Relaxed point defects in ZrO2 (Pca21)

Each is one defect in a periodic cell, named by the atoms that it adds and removes. Nearby atoms may have rearranged, and its site needn't be the most stable one. Unless it was free, the lattice is the bulk crystal's, which may come from another functional.

Tc in place of one Zr atom (O64TcZr31, charge -3), relaxed in HSE06:
96
Lattice="10.5737 0 0 5.2868 -10.1458 0 5.2868 0 -10.1966" pbc="T T T"
Zr 18.748 -6.31 -10.195
Zr 16.029 -3.914 -10.191
Zr 13.322 -6.346 -10.14
Tc 11.284 -8.83 -9.877
O 14.663 -9.988 -8.977
O 19.972 -9.965 -8.952
O 12.018 -0.181 -8.951
O 11.984 -5.27 -8.879
O 17.3 -5.274 -8.921
O 9.356 -4.866 -8.922
O 14.646 -4.888 -8.902
O 6.724 -0.357 -8.834
O 16.571 -7.969 -8.372
O 5.984 -2.919 -8.364
O 11.309 -2.876 -8.389
O 8.662 -2.221 -8.4
O 13.941 -2.212 -8.366
O 8.62 -7.22 -8.329
O 13.928 -7.23 -8.316
O 11.162 -8.014 -7.901
Zr 18.395 -8.977 -7.708
Zr 12.975 -8.946 -7.687
Zr 15.714 -6.258 -7.652
Zr 7.755 -3.878 -7.664
Zr 5.112 -1.161 -7.679
Zr 10.397 -1.188 -7.687
Zr 10.383 -6.219 -7.598
Zr 13.065 -3.904 -7.641
O 9.16 -9.962 -6.393
O 14.454 -9.99 -6.429
O 6.494 -5.262 -6.352
O 9.131 -4.884 -6.358
O 14.439 -4.89 -6.351
O 11.82 -0.204 -6.428
O 11.797 -5.249 -6.334
O 6.509 -0.2 -6.34
O 7.255 -7.972 -5.865
O 9.876 -2.209 -5.865
O 15.171 -7.267 -5.842
O 7.223 -2.879 -5.839
O 12.511 -2.884 -5.831
O 4.577 -2.212 -5.823
O 12.573 -7.98 -5.672
O 9.872 -7.208 -5.724
Zr 16.036 -8.98 -5.18
Zr 10.769 -8.93 -5.122
Zr 8.088 -6.276 -5.078
Zr 5.463 -3.897 -5.068
Zr 10.744 -3.875 -5.066
Zr 8.109 -1.179 -5.123
Zr 13.403 -1.193 -5.131
Zr 13.427 -6.26 -5.048
O 9.37 -9.978 -3.868
O 14.663 -9.958 -3.886
O 11.987 -0.207 -3.888
O 6.776 -5.224 -3.795
O 12.033 -5.248 -3.799
O 9.393 -4.902 -3.806
O 14.699 -4.926 -3.791
O 6.725 -0.193 -3.822
O 6.004 -7.94 -3.418
O 8.656 -7.281 -3.298
O 6 -2.858 -3.283
O 11.287 -2.873 -3.278
O 3.351 -2.202 -3.302
O 8.656 -2.233 -3.349
O 11.26 -7.964 -3.239
O 13.943 -7.267 -3.217
Zr 7.726 -8.983 -2.622
Zr 13.049 -8.981 -2.561
Zr 5.116 -1.17 -2.566
Zr 10.392 -6.267 -2.526
Zr 7.785 -3.873 -2.52
Zr 13.055 -3.879 -2.519
Zr 10.401 -1.143 -2.524
Zr 5.171 -6.356 -2.436
O 8.977 -0.007 -1.434
O 9.128 -9.92 -1.323
O 11.781 -5.258 -1.271
O 3.843 -4.882 -1.259
O 9.117 -4.92 -1.262
O 1.226 -0.178 -1.331
O 6.427 -0.163 -1.281
O 6.473 -5.177 -1.245
O 7.241 -7.798 -1.026
O 4.545 -2.182 -0.764
O 12.53 -7.974 -0.717
O 9.874 -7.255 -0.68
O 4.65 -7.228 -0.665
O 1.918 -2.863 -0.736
O 7.202 -2.835 -0.739
O 9.859 -2.249 -0.746
Zr 10.736 -8.958 -0.015
Zr 5.429 -3.85 -0.004
Zr 8.127 -1.161 -0.007
Zr 2.76 -1.086 -0.038
